Relaxed structures from a DFT study of GaMe3 adsorbed on fluorinated β-Ga2O3(010), with 2.9 terminal F and 8.7 bridging F per nm²

They can include metastable forms and reference structures, such as a clean host or a free molecule. Learned potentials proposed many of the starting structures, and made any amorphous part.

A slab (C3F32Ga49H9O56), relaxed in r2SCAN+rVV10 with the first 48 atoms held:
149
Lattice="11.595 0 0 -2.9132 11.8541 0 0 0 31" pbc="T T F"
F 0.421 1.846 5.002
F 6.207 1.847 5.006
F 2.45 10.017 5.001
F 8.243 10.016 5
F 1.438 5.93 5.186
F 7.235 5.929 5.186
F 4.337 5.929 5.371
F 10.134 5.93 5.371
Ga 0.072 5.023 6.224
Ga 5.868 5.022 6.224
Ga 2.802 6.839 6.224
Ga 8.6 6.838 6.224
F 1.545 0.019 6.572
F 7.342 0.02 6.572
Ga 1.179 1.976 6.566
Ga 6.975 1.976 6.567
O 1.456 3.825 6.609
F 4.438 3.794 6.647
O 7.253 3.825 6.608
F 10.237 3.793 6.646
O 1.418 8.035 6.608
O 7.216 8.034 6.609
F -1.565 8.067 6.646
F 4.232 8.066 6.645
Ga 1.692 9.885 6.566
Ga 7.489 9.884 6.566
F 1.327 11.842 6.574
F 7.125 11.844 6.573
O 0.003 5.939 7.832
O 2.871 5.923 7.832
O 5.801 5.938 7.832
O 8.669 5.922 7.832
O 2.711 2.022 7.922
O 8.508 2.022 7.923
Ga 2.882 4.02 7.894
Ga 8.68 4.019 7.893
Ga -0.009 7.841 7.893
Ga 5.79 7.84 7.894
O 0.161 9.838 7.921
O 5.959 9.839 7.92
Ga 4.268 1.071 8.055
Ga 10.066 1.071 8.054
O 0.104 1.823 8.086
O 5.9 1.823 8.087
O 2.77 10.037 8.085
O 8.567 10.038 8.085
Ga -1.396 10.79 8.053
Ga 4.402 10.79 8.053
Ga -0.031 4.841 9.313
Ga 5.753 4.859 9.343
Ga 2.907 7.007 9.323
Ga 8.709 7.011 9.319
O 4.146 3.982 9.406
O 9.952 3.968 9.375
O -1.289 7.899 9.371
O 4.519 7.88 9.375
O 1.54 3.849 9.469
O 7.332 3.853 9.471
O 1.333 8.011 9.464
O 7.134 8.007 9.471
O 4.271 0.058 9.586
O 10.059 0.063 9.588
Ga 1.346 1.87 9.562
Ga 7.135 1.862 9.559
Ga 1.532 10 9.555
Ga 7.331 10.005 9.559
O -1.385 11.808 9.581
O 4.404 11.802 9.586
O 0.044 5.875 10.848
Ga 8.769 4.083 10.884
O 5.845 5.846 10.91
O 2.8 6.002 10.87
O 8.598 5.991 10.862
Ga -0.115 7.784 10.885
Ga 5.699 7.769 10.888
O 2.801 2.082 10.985
O 8.586 2.09 10.985
Ga 2.983 4.087 10.957
O 0.084 9.778 10.976
O 5.894 9.778 10.974
Ga 4.367 1.082 11.124
Ga 10.166 1.089 11.124
O 0.177 1.955 11.082
O 5.964 1.977 11.08
O 2.712 9.883 11.066
O 8.513 9.906 11.072
Ga -1.481 10.79 11.121
Ga 4.314 10.765 11.117
O 9.996 4.119 12.37
Ga 0.044 4.847 12.366
Ga 2.837 7.023 12.39
Ga 8.615 6.995 12.396
O -1.348 7.75 12.373
O 4.465 7.794 12.352
Ga 7.258 1.908 12.547
O 1.588 3.902 12.483
O 4.118 4.18 12.514
Ga 5.784 4.833 12.465
O 1.258 7.954 12.512
O 7.076 7.971 12.52
Ga 1.431 9.933 12.54
Ga 7.236 9.951 12.544
O 1.47 0.019 12.618
O 7.27 0.003 12.605
Ga 1.483 1.925 12.558
O 7.379 3.912 12.564
O 1.435 11.825 12.602
O 7.222 11.85 12.615
F -0.098 2.143 13.82
O 2.933 2.093 13.832
F 5.744 2.071 13.807
O 8.685 2.103 13.839
F 0.105 5.935 13.846
F 3.001 9.705 13.8
F 8.792 9.722 13.818
O 0.008 9.75 13.838
O 5.821 9.764 13.85
Ga 8.912 3.96 13.878
F 8.614 5.934 13.891
F 5.962 6.01 13.878
F 2.896 6.109 13.944
Ga -0.245 7.896 13.87
Ga 5.541 7.921 13.865
Ga 2.974 3.996 14.1
Ga 4.279 0.888 14.198
Ga 10.068 0.911 14.216
Ga -1.375 10.947 14.213
Ga 4.425 10.947 14.209
F 0 0.006 15.088
F 2.888 11.817 15.092
F 4.693 4.074 15.187
F 8.692 0.011 15.27
F -0.021 11.841 15.275
H 0.81 4.027 15.49
F 9.577 4.089 15.495
F -0.868 7.736 15.497
F 4.877 7.794 15.489
C 1.865 4.188 15.724
H 1.941 5.177 16.175
H 2.092 3.403 16.463
H 5.469 1.719 16.921
H 3.703 1.503 16.958
Ga 4.339 3.957 17.029
H 4.179 6.454 17.061
C 4.539 2.067 17.378
C 4.261 5.694 17.837
H 4.581 1.847 18.445
H 5.172 5.872 18.41
H 3.41 5.751 18.516

A slab (C3F32Ga49H9O56), relaxed in r2SCAN+rVV10 with the first 48 atoms held:
149
Lattice="11.595 0 0 -2.9132 11.8541 0 0 0 31" pbc="T T F"
F 0.421 1.846 5.002
F 6.207 1.847 5.006
F 2.45 10.017 5.001
F 8.243 10.016 5
F 1.438 5.93 5.186
F 7.235 5.929 5.186
F 4.337 5.929 5.371
F 10.134 5.93 5.371
Ga 0.072 5.023 6.224
Ga 5.868 5.022 6.224
Ga 2.802 6.839 6.224
Ga 8.6 6.838 6.224
F 1.545 0.019 6.572
F 7.342 0.02 6.572
Ga 1.179 1.976 6.566
Ga 6.975 1.976 6.567
O 1.456 3.825 6.609
F 4.438 3.794 6.647
O 7.253 3.825 6.608
F 10.237 3.793 6.646
O 1.418 8.035 6.608
O 7.216 8.034 6.609
F -1.565 8.067 6.646
F 4.232 8.066 6.645
Ga 1.692 9.885 6.566
Ga 7.489 9.884 6.566
F 1.327 11.842 6.574
F 7.125 11.844 6.573
O 0.003 5.939 7.832
O 2.871 5.923 7.832
O 5.801 5.938 7.832
O 8.669 5.922 7.832
O 2.711 2.022 7.922
O 8.508 2.022 7.923
Ga 2.882 4.02 7.894
Ga 8.68 4.019 7.893
Ga -0.009 7.841 7.893
Ga 5.79 7.84 7.894
O 0.161 9.838 7.921
O 5.959 9.839 7.92
Ga 4.268 1.071 8.055
Ga 10.066 1.071 8.054
O 0.104 1.823 8.086
O 5.9 1.823 8.087
O 2.77 10.037 8.085
O 8.567 10.038 8.085
Ga -1.396 10.79 8.053
Ga 4.402 10.79 8.053
Ga -0.03 4.832 9.303
Ga 5.755 4.848 9.318
Ga 2.919 7.018 9.313
Ga 8.7 7.024 9.308
O 4.159 3.956 9.372
O 9.955 3.962 9.368
O -1.286 7.897 9.37
O 4.517 7.908 9.371
O 1.533 3.826 9.47
O 7.334 3.851 9.463
O 1.335 8.008 9.461
O 7.142 8.039 9.473
O 4.271 0.048 9.578
O 10.055 0.094 9.623
Ga 1.337 1.831 9.575
Ga 7.142 1.857 9.56
Ga 1.529 9.998 9.556
Ga 7.332 10.039 9.577
O -1.38 11.774 9.613
O 4.399 11.806 9.579
O 0.058 5.848 10.848
O 5.864 5.902 10.834
O 2.821 5.968 10.829
Ga 2.983 4.047 10.891
Ga 8.768 4.085 10.864
O 8.614 6.005 10.852
Ga -0.101 7.764 10.864
Ga 5.699 7.822 10.891
O 2.795 2.058 10.985
O 8.583 2.09 11.01
O 0.082 9.761 11.012
O 5.881 9.805 10.99
Ga 4.367 1.067 11.117
O 0.194 1.9 11.107
O 5.958 1.975 11.069
O 2.713 9.873 11.064
O 8.474 9.972 11.111
Ga 4.304 10.786 11.117
Ga 10.154 1.073 11.226
Ga -1.484 10.79 11.197
O 10.011 4.113 12.349
Ga 0.081 4.778 12.34
O 4.232 4.145 12.369
Ga 5.846 4.916 12.372
Ga 2.846 6.949 12.368
Ga 8.596 7.051 12.359
O -1.337 7.73 12.362
O 4.458 7.727 12.368
O 1.665 3.917 12.487
O 7.4 3.965 12.473
O 1.279 7.885 12.471
O 7.041 7.967 12.514
Ga 1.448 9.922 12.54
O 7.223 0.017 12.602
Ga 1.453 1.85 12.613
Ga 7.222 1.92 12.551
Ga 7.228 10.037 12.626
O 1.418 11.822 12.594
O 10.081 0.094 12.802
O -1.413 11.785 12.764
F -0.007 2.23 13.749
F 8.759 9.701 13.741
O 2.908 2.115 13.829
F 5.691 2.178 13.792
Ga 8.871 4.006 13.798
F 0.104 5.867 13.849
Ga -0.18 7.811 13.798
F 2.973 9.65 13.791
O 5.776 9.764 13.841
O 8.548 2.208 13.913
Ga 3.149 3.955 13.875
F 2.777 5.931 13.89
F 5.913 5.944 13.888
F 8.586 5.958 13.866
Ga 5.54 7.923 13.877
O 0.127 9.615 13.923
Ga 4.293 0.919 14.193
Ga 4.338 10.923 14.201
Ga -1.224 10.803 14.371
Ga 9.9 1.023 14.489
F 2.813 11.832 15.036
F 0.198 11.85 15.266
F 5.385 11.853 15.348
F 9.72 4.326 15.392
F -0.977 7.475 15.413
F 3.785 4.132 15.493
F 4.863 7.735 15.478
F -2.049 10.783 15.903
C 10.683 1.159 16.249
H 0.14 1.422 16.212
H 0.703 4.278 16.347
H 1.302 5.943 16.477
Ga -1.233 5.843 16.619
H 7.935 6.467 16.567
H 10.115 1.949 16.744
H 10.554 0.225 16.787
C 0.577 5.229 16.869
C 8.672 6.372 17.366
H 0.797 5.067 17.924
H 8.767 7.338 17.862
H 8.311 5.637 18.085

A slab (C3F32Ga49H9O56), relaxed in r2SCAN+rVV10 with the first 48 atoms held:
149
Lattice="11.595 0 0 -2.9132 11.8541 0 0 0 31" pbc="T T F"
F 0.421 1.846 5.002
F 6.207 1.847 5.006
F 2.45 10.017 5.001
F 8.243 10.016 5
F 1.438 5.93 5.186
F 7.235 5.929 5.186
F 4.337 5.929 5.371
F 10.134 5.93 5.371
Ga 0.072 5.023 6.224
Ga 5.868 5.022 6.224
Ga 2.802 6.839 6.224
Ga 8.6 6.838 6.224
F 1.545 0.019 6.572
F 7.342 0.02 6.572
Ga 1.179 1.976 6.566
Ga 6.975 1.976 6.567
O 1.456 3.825 6.609
F 4.438 3.794 6.647
O 7.253 3.825 6.608
F 10.237 3.793 6.646
O 1.418 8.035 6.608
O 7.216 8.034 6.609
F -1.565 8.067 6.646
F 4.232 8.066 6.645
Ga 1.692 9.885 6.566
Ga 7.489 9.884 6.566
F 1.327 11.842 6.574
F 7.125 11.844 6.573
O 0.003 5.939 7.832
O 2.871 5.923 7.832
O 5.801 5.938 7.832
O 8.669 5.922 7.832
O 2.711 2.022 7.922
O 8.508 2.022 7.923
Ga 2.882 4.02 7.894
Ga 8.68 4.019 7.893
Ga -0.009 7.841 7.893
Ga 5.79 7.84 7.894
O 0.161 9.838 7.921
O 5.959 9.839 7.92
Ga 4.268 1.071 8.055
Ga 10.066 1.071 8.054
O 0.104 1.823 8.086
O 5.9 1.823 8.087
O 2.77 10.037 8.085
O 8.567 10.038 8.085
Ga -1.396 10.79 8.053
Ga 4.402 10.79 8.053
Ga -0.037 4.846 9.317
Ga 5.764 4.856 9.328
Ga 8.699 7.027 9.302
O 4.15 3.986 9.381
O 9.964 3.951 9.366
Ga 2.923 6.996 9.353
O -1.283 7.899 9.368
O 4.528 7.874 9.406
O 7.336 3.844 9.464
O 1.538 3.854 9.477
O 1.34 8.008 9.471
O 7.133 8.016 9.462
O 4.263 0.058 9.589
O 10.054 0.054 9.58
Ga 1.342 1.858 9.561
Ga 7.136 1.857 9.557
Ga 1.539 10.001 9.558
Ga 7.323 9.992 9.561
O -1.384 11.798 9.588
O 4.396 11.802 9.585
O 8.634 5.974 10.824
Ga 2.978 4.097 10.901
Ga 8.785 4.069 10.873
O 0.069 5.87 10.861
O 5.878 5.859 10.873
O 2.818 6.017 10.925
Ga -0.095 7.777 10.864
O 2.78 2.086 10.983
O 8.585 2.081 10.983
Ga 5.688 7.776 10.97
O 0.081 9.77 11.005
O 5.864 9.786 10.979
Ga 4.35 1.087 11.127
Ga 10.152 1.065 11.122
O 0.163 1.944 11.076
O 5.956 1.964 11.071
O 2.699 9.89 11.078
O 8.491 9.917 11.081
Ga -1.5 10.777 11.126
Ga 4.298 10.781 11.127
Ga 8.608 7.012 12.327
O -1.341 7.746 12.34
O 4.212 4.081 12.368
O 10.024 4.115 12.36
Ga 0.063 4.863 12.392
Ga 5.833 4.869 12.411
O 7.091 7.968 12.445
Ga 7.23 1.92 12.545
O 1.595 3.891 12.532
O 7.406 3.912 12.516
Ga 2.899 7.03 12.494
O 4.554 7.691 12.503
O 1.46 0.002 12.628
O 7.234 0.026 12.614
Ga 1.436 1.909 12.554
O 1.287 7.943 12.559
Ga 1.412 9.947 12.555
Ga 7.167 9.919 12.55
O 1.381 11.848 12.62
O 7.196 11.834 12.616
F -0.138 2.146 13.799
F 5.673 2.15 13.803
O 8.652 2.114 13.844
Ga 8.91 3.96 13.841
F 8.588 5.934 13.826
Ga -0.249 7.884 13.817
F 8.784 9.718 13.84
F 2.914 9.791 13.781
O 5.757 9.763 13.849
O 2.854 2.096 13.856
Ga 3.147 3.942 13.891
F 2.693 5.845 13.893
F 0.044 5.957 13.899
O -0.016 9.713 13.914
F 5.802 5.797 13.959
Ga 4.253 0.915 14.222
Ga 10.026 0.908 14.206
Ga 5.578 7.884 14.217
Ga 4.387 10.945 14.209
Ga -1.397 10.955 14.232
F 5.776 0.029 15.096
F 11.566 0.034 15.07
H 7.893 8.142 15.055
F 4.068 7.886 15.19
F 8.676 0.017 15.278
F -0.03 11.847 15.275
F -1.19 7.651 15.388
F 3.846 4.046 15.493
F 9.58 4.145 15.454
C 7.059 7.725 15.623
H 7.116 6.671 15.871
H 6.679 8.371 16.415
H 8.559 10.383 16.771
Ga 9.058 7.871 16.885
H -1.28 10.069 16.853
H 9.22 5.375 17.167
C -2.265 9.764 17.224
C 9.161 6.213 17.858
H -2.264 9.958 18.298
H 8.28 6.104 18.492
H 10.05 6.219 18.492

A slab (C3F32Ga49H9O56), relaxed in r2SCAN+rVV10 with the first 48 atoms held:
149
Lattice="11.595 0 0 -2.9132 11.8541 0 0 0 31" pbc="T T F"
F 0.421 1.846 5.002
F 6.207 1.847 5.006
F 2.45 10.017 5.001
F 8.243 10.016 5
F 1.438 5.93 5.186
F 7.235 5.929 5.186
F 4.337 5.929 5.371
F 10.134 5.93 5.371
Ga 0.072 5.023 6.224
Ga 5.868 5.022 6.224
Ga 2.802 6.839 6.224
Ga 8.6 6.838 6.224
F 1.545 0.019 6.572
F 7.342 0.02 6.572
Ga 1.179 1.976 6.566
Ga 6.975 1.976 6.567
O 1.456 3.825 6.609
F 4.438 3.794 6.647
O 7.253 3.825 6.608
F 10.237 3.793 6.646
O 1.418 8.035 6.608
O 7.216 8.034 6.609
F -1.565 8.067 6.646
F 4.232 8.066 6.645
Ga 1.692 9.885 6.566
Ga 7.489 9.884 6.566
F 1.327 11.842 6.574
F 7.125 11.844 6.573
O 0.003 5.939 7.832
O 2.871 5.923 7.832
O 5.801 5.938 7.832
O 8.669 5.922 7.832
O 2.711 2.022 7.922
O 8.508 2.022 7.923
Ga 2.882 4.02 7.894
Ga 8.68 4.019 7.893
Ga -0.009 7.841 7.893
Ga 5.79 7.84 7.894
O 0.161 9.838 7.921
O 5.959 9.839 7.92
Ga 4.268 1.071 8.055
Ga 10.066 1.071 8.054
O 0.104 1.823 8.086
O 5.9 1.823 8.087
O 2.77 10.037 8.085
O 8.567 10.038 8.085
Ga -1.396 10.79 8.053
Ga 4.402 10.79 8.053
Ga -0.045 4.843 9.313
Ga 5.769 4.836 9.308
Ga 2.904 7.029 9.303
Ga 8.713 7.012 9.317
O 4.159 3.964 9.371
O 9.952 3.952 9.371
O -1.285 7.905 9.371
O 4.514 7.899 9.368
O 7.327 3.822 9.473
O 1.539 3.854 9.462
O 1.341 8.035 9.469
O 7.135 8.01 9.462
O 4.254 0.086 9.614
O 10.07 0.055 9.58
Ga 7.137 1.822 9.577
Ga 1.345 1.862 9.556
Ga 1.538 10.03 9.575
Ga 7.327 10.004 9.56
O -1.397 11.812 9.577
O 4.413 11.766 9.623
O 0.053 5.894 10.829
O 2.816 6.013 10.847
O 8.604 5.959 10.833
Ga 8.77 4.039 10.89
Ga 2.975 4.097 10.865
O 5.854 5.855 10.852
Ga -0.11 7.815 10.89
Ga 5.701 7.776 10.865
O 2.792 2.1 11.012
O 8.588 2.056 10.991
O 0.079 9.803 10.985
O 5.886 9.771 11.009
Ga 10.165 1.075 11.118
O 5.995 1.888 11.111
O 0.162 1.988 11.064
O 8.511 9.885 11.068
O 2.68 9.96 11.108
Ga -1.493 10.794 11.116
Ga 4.358 1.07 11.198
Ga 4.315 10.788 11.225
Ga 2.793 7.085 12.338
O 4.458 7.748 12.349
O 4.21 4.131 12.363
O 10.011 4.134 12.367
Ga 5.872 4.809 12.359
Ga 0.028 4.913 12.368
Ga 8.623 6.944 12.372
O -1.358 7.716 12.368
Ga 1.426 1.939 12.54
O 7.428 3.893 12.515
O 1.595 3.976 12.471
O 1.209 7.945 12.487
O 7.069 7.896 12.473
O 1.457 0.038 12.593
Ga 7.242 1.824 12.626
Ga 7.247 9.94 12.551
Ga 1.421 10.01 12.613
O 7.247 11.844 12.602
O 4.287 0.076 12.765
O 4.388 11.767 12.802
F 5.71 2.159 13.742
F 2.881 9.63 13.749
O 8.693 2.097 13.841
F -0.099 2.21 13.791
Ga 3.052 4.051 13.799
F 2.77 5.995 13.846
Ga 5.598 7.855 13.798
O -0.033 9.745 13.83
F 8.778 9.683 13.791
O 2.747 2.246 13.923
Ga 8.93 3.938 13.877
F 0.097 5.93 13.89
F 5.883 5.903 13.867
F 8.555 5.916 13.887
Ga -0.277 7.906 13.874
O 5.921 9.653 13.913
Ga 10.131 0.938 14.202
Ga -1.419 10.941 14.193
Ga 4.097 1.058 14.371
Ga 4.569 10.838 14.488
F 0.062 0.029 15.036
F 2.675 0.011 15.266
F 9.084 0.008 15.349
F 3.838 4.391 15.418
F 4.752 7.535 15.393
F 9.61 4.126 15.477
F -0.921 7.729 15.49
F 4.921 1.081 15.905
H 2.732 10.44 16.211
C 3.785 10.703 16.248
H 2.159 7.602 16.287
H 1.544 5.946 16.45
H 6.501 5.39 16.615
Ga 4.079 6.031 16.619
H 4.353 9.913 16.744
C 2.27 6.664 16.833
H 3.913 11.637 16.786
C 5.751 5.495 17.4
H 5.641 4.533 17.901
H 2.039 6.853 17.882
H 6.104 6.233 18.12

A slab (C3F32Ga49H9O56), relaxed in r2SCAN+rVV10 with the first 48 atoms held:
149
Lattice="11.595 0 0 -2.9132 11.8541 0 0 0 31" pbc="T T F"
F 0.421 1.846 5.002
F 6.207 1.847 5.006
F 2.45 10.017 5.001
F 8.243 10.016 5
F 1.438 5.93 5.186
F 7.235 5.929 5.186
F 4.337 5.929 5.371
F 10.134 5.93 5.371
Ga 0.072 5.023 6.224
Ga 5.868 5.022 6.224
Ga 2.802 6.839 6.224
Ga 8.6 6.838 6.224
F 1.545 0.019 6.572
F 7.342 0.02 6.572
Ga 1.179 1.976 6.566
Ga 6.975 1.976 6.567
O 1.456 3.825 6.609
F 4.438 3.794 6.647
O 7.253 3.825 6.608
F 10.237 3.793 6.646
O 1.418 8.035 6.608
O 7.216 8.034 6.609
F -1.565 8.067 6.646
F 4.232 8.066 6.645
Ga 1.692 9.885 6.566
Ga 7.489 9.884 6.566
F 1.327 11.842 6.574
F 7.125 11.844 6.573
O 0.003 5.939 7.832
O 2.871 5.923 7.832
O 5.801 5.938 7.832
O 8.669 5.922 7.832
O 2.711 2.022 7.922
O 8.508 2.022 7.923
Ga 2.882 4.02 7.894
Ga 8.68 4.019 7.893
Ga -0.009 7.841 7.893
Ga 5.79 7.84 7.894
O 0.161 9.838 7.921
O 5.959 9.839 7.92
Ga 4.268 1.071 8.055
Ga 10.066 1.071 8.054
O 0.104 1.823 8.086
O 5.9 1.823 8.087
O 2.77 10.037 8.085
O 8.567 10.038 8.085
Ga -1.396 10.79 8.053
Ga 4.402 10.79 8.053
Ga 5.756 4.842 9.319
Ga -0.038 4.852 9.323
Ga 2.909 7.013 9.32
Ga 8.707 7.015 9.314
O 4.15 3.964 9.379
O 9.955 3.968 9.376
O -1.288 7.905 9.366
O 4.516 7.888 9.375
O 1.531 3.848 9.469
O 7.33 3.842 9.471
O 1.341 8.025 9.47
O 7.131 8.007 9.463
O 4.264 0.078 9.604
O 10.06 0.051 9.576
Ga 1.349 1.851 9.557
Ga 7.133 1.851 9.572
Ga 1.536 10.023 9.569
Ga 7.33 9.997 9.554
O -1.395 11.791 9.595
O 4.41 11.796 9.593
O 8.611 5.986 10.848
Ga 2.968 4.071 10.895
Ga 8.772 4.069 10.889
O 5.848 5.85 10.867
O 0.054 5.897 10.854
O 2.809 5.99 10.86
Ga -0.105 7.812 10.868
Ga 5.691 7.767 10.889
O 2.779 2.074 10.987
O 8.59 2.084 10.985
O 0.093 9.792 10.999
O 5.881 9.771 10.977
Ga 10.151 1.072 11.112
O 0.172 1.936 11.073
O 5.98 1.943 11.105
O 2.699 9.941 11.087
O 8.507 9.882 11.071
Ga -1.487 10.778 11.147
Ga 4.36 1.085 11.171
Ga 4.317 10.791 11.154
O 4.206 4.08 12.385
O 10.004 4.151 12.37
Ga 5.839 4.831 12.396
Ga 0.045 4.88 12.383
Ga 2.818 7.002 12.39
Ga 8.615 6.994 12.376
O 4.448 7.745 12.365
O -1.354 7.777 12.358
O 1.598 3.943 12.489
O 7.407 3.906 12.537
O 7.044 7.912 12.483
O 1.272 7.971 12.513
Ga 7.209 9.937 12.52
Ga 1.417 1.874 12.552
Ga 7.247 1.876 12.594
Ga 1.474 10.025 12.601
O 7.236 11.845 12.597
O 4.332 0.065 12.708
O -1.466 11.8 12.689
O 4.408 11.832 12.668
F -0.133 2.242 13.749
O 2.751 2.109 13.844
Ga -0.2 7.931 13.794
F 8.694 9.616 13.824
F 2.98 9.741 13.776
F 5.749 2.083 13.865
O 8.677 2.118 13.852
Ga 3.068 3.949 13.868
Ga 8.919 3.964 13.879
F 2.764 5.93 13.877
F 5.881 5.915 13.882
F 8.582 5.95 13.88
F 0.08 5.985 13.876
Ga 5.538 7.86 13.872
O 5.872 9.689 13.852
O 0.036 9.782 13.889
Ga 10.105 0.959 14.186
Ga 4.213 1.014 14.348
Ga -1.523 10.803 14.283
Ga 4.587 10.909 14.301
F 0.037 0.133 15.009
F 6.098 11.811 15.276
F -1.02 7.721 15.414
F 3.793 4.084 15.453
F 9.654 4.161 15.455
F 4.795 7.745 15.451
F 3.517 11.583 15.504
H 1.633 9.16 16.146
F -1.287 10.396 16.081
C 3.931 0.592 16.205
H 1.237 11.411 16.436
H 2.909 0.856 16.473
H 4.626 1.232 16.75
Ga -0.699 8.786 17.084
C 1.232 8.788 17.091
H 1.595 7.77 17.243
H 8.437 8.554 17.479
H 1.636 9.409 17.892
C 9.313 8.405 18.109
H 9.324 7.372 18.457
H 9.237 9.064 18.974

A slab (C3F32Ga49H9O56), relaxed in r2SCAN+rVV10 with the first 48 atoms held:
149
Lattice="11.595 0 0 -2.9132 11.8541 0 0 0 31" pbc="T T F"
F 0.421 1.846 5.002
F 6.207 1.847 5.006
F 2.45 10.017 5.001
F 8.243 10.016 5
F 1.438 5.93 5.186
F 7.235 5.929 5.186
F 4.337 5.929 5.371
F 10.134 5.93 5.371
Ga 0.072 5.023 6.224
Ga 5.868 5.022 6.224
Ga 2.802 6.839 6.224
Ga 8.6 6.838 6.224
F 1.545 0.019 6.572
F 7.342 0.02 6.572
Ga 1.179 1.976 6.566
Ga 6.975 1.976 6.567
O 1.456 3.825 6.609
F 4.438 3.794 6.647
O 7.253 3.825 6.608
F 10.237 3.793 6.646
O 1.418 8.035 6.608
O 7.216 8.034 6.609
F -1.565 8.067 6.646
F 4.232 8.066 6.645
Ga 1.692 9.885 6.566
Ga 7.489 9.884 6.566
F 1.327 11.842 6.574
F 7.125 11.844 6.573
O 0.003 5.939 7.832
O 2.871 5.923 7.832
O 5.801 5.938 7.832
O 8.669 5.922 7.832
O 2.711 2.022 7.922
O 8.508 2.022 7.923
Ga 2.882 4.02 7.894
Ga 8.68 4.019 7.893
Ga -0.009 7.841 7.893
Ga 5.79 7.84 7.894
O 0.161 9.838 7.921
O 5.959 9.839 7.92
Ga 4.268 1.071 8.055
Ga 10.066 1.071 8.054
O 0.104 1.823 8.086
O 5.9 1.823 8.087
O 2.77 10.037 8.085
O 8.567 10.038 8.085
Ga -1.396 10.79 8.053
Ga 4.402 10.79 8.053
Ga -0.036 4.848 9.316
Ga 5.761 4.837 9.308
Ga 2.908 7.019 9.316
Ga 8.719 7.021 9.312
O 4.153 3.966 9.376
O 9.959 3.957 9.372
O -1.276 7.907 9.374
O 4.516 7.895 9.376
O 7.329 3.83 9.467
O 1.539 3.853 9.462
O 1.348 8.036 9.474
O 7.133 8.003 9.462
O 10.065 0.047 9.573
O 4.261 0.092 9.627
Ga 7.124 1.835 9.573
Ga 1.351 1.859 9.555
Ga 1.537 10.037 9.579
Ga 7.325 9.993 9.552
O -1.401 11.805 9.578
O 4.419 11.782 9.606
O 0.055 5.894 10.838
O 8.623 5.975 10.836
Ga 2.968 4.086 10.885
Ga 8.774 4.059 10.872
O 5.855 5.852 10.851
O 2.818 6.007 10.861
Ga -0.085 7.819 10.891
Ga 5.694 7.766 10.886
O 2.783 2.083 10.995
O 8.588 2.071 10.992
O 0.093 9.804 10.993
O 5.885 9.76 10.992
Ga 10.163 1.078 11.098
O 5.98 1.903 11.105
O 0.157 1.986 11.061
O 8.513 9.863 11.057
O 2.684 9.972 11.116
Ga -1.491 10.775 11.11
Ga 4.349 1.067 11.237
Ga 4.322 10.786 11.179
O 4.197 4.093 12.374
O 10.011 4.143 12.393
Ga 5.831 4.816 12.363
Ga 0.046 4.903 12.371
Ga 2.817 7.04 12.384
Ga 8.646 6.982 12.362
O -1.329 7.74 12.364
O 4.481 7.718 12.388
Ga 1.426 1.918 12.532
O 7.422 3.925 12.462
O 1.595 3.957 12.474
O 7.078 7.893 12.494
O 1.254 7.963 12.521
Ga 7.247 9.925 12.529
O 1.427 0.008 12.59
Ga 7.243 1.843 12.593
Ga 1.447 10.034 12.636
O 7.233 11.835 12.57
O 4.407 11.802 12.724
O 4.307 0.094 12.825
F -0.115 2.206 13.806
F 5.852 2.217 13.796
Ga 8.814 3.976 13.798
F 2.987 9.705 13.758
F 8.777 9.662 13.789
O -0.004 9.757 13.849
O 8.717 2.133 13.852
O 2.731 2.17 13.868
Ga 3.063 3.993 13.856
F 0.076 5.92 13.898
F 5.943 5.859 13.872
F 8.654 5.927 13.887
F 2.765 5.955 13.865
Ga 5.607 7.833 13.871
Ga -0.243 7.917 13.873
O 5.916 9.668 13.864
Ga 10.117 0.915 14.161
Ga -1.441 10.92 14.19
Ga 4.575 10.824 14.331
Ga 4.073 1.037 14.511
F 11.56 0 15.025
F 6.055 11.85 15.263
F -0.388 11.82 15.363
F 3.754 4.198 15.459
F 4.995 7.65 15.498
F -0.975 7.716 15.453
F 8.701 4.13 15.647
F 3.657 11.156 15.773
H 5.842 1.579 16.219
C 4.783 1.347 16.287
H 5.509 5.072 16.357
H 4.213 2.191 16.675
H 4.652 0.466 16.909
H 6.876 6.045 16.938
H 8.12 1.222 16.985
Ga 7.424 3.626 17.072
C 6.282 5.15 17.124
C 8.191 2.007 17.739
H 9.244 2.178 17.974
H 5.793 5.225 18.095
H 7.666 1.681 18.636
